Relaxed structures: bilayer Na2MgS2O6(H2O)2

The layers stand free in vacuum.

One layer alone (4 H, 1 Mg, 2 Na, 8 O and 2 S atoms), relaxed in r2SCAN+rVV10:
17
Lattice="5.153 0.0199 0 -1.6869 5.5227 0 0 0 25.92" pbc="T T F"
H 1.757 1.032 13.66
O 3.171 3.674 13.893
H 2.344 2.398 14.214
O 1.755 1.6 14.437
S 2.839 4.932 14.682
Na -0.127 2.893 15.097
O 1.49 4.622 15.37
O -1.308 4.882 15.862
Mg 1.992 0.554 16.271
O 3.606 1.746 16.682
O 0.807 2.007 17.173
Na 2.425 3.736 17.446
S 4.611 1.717 17.861
O 0.544 5.029 18.107
H -0.046 4.233 18.331
O -0.874 2.955 18.651
H 2.231 0.076 18.882
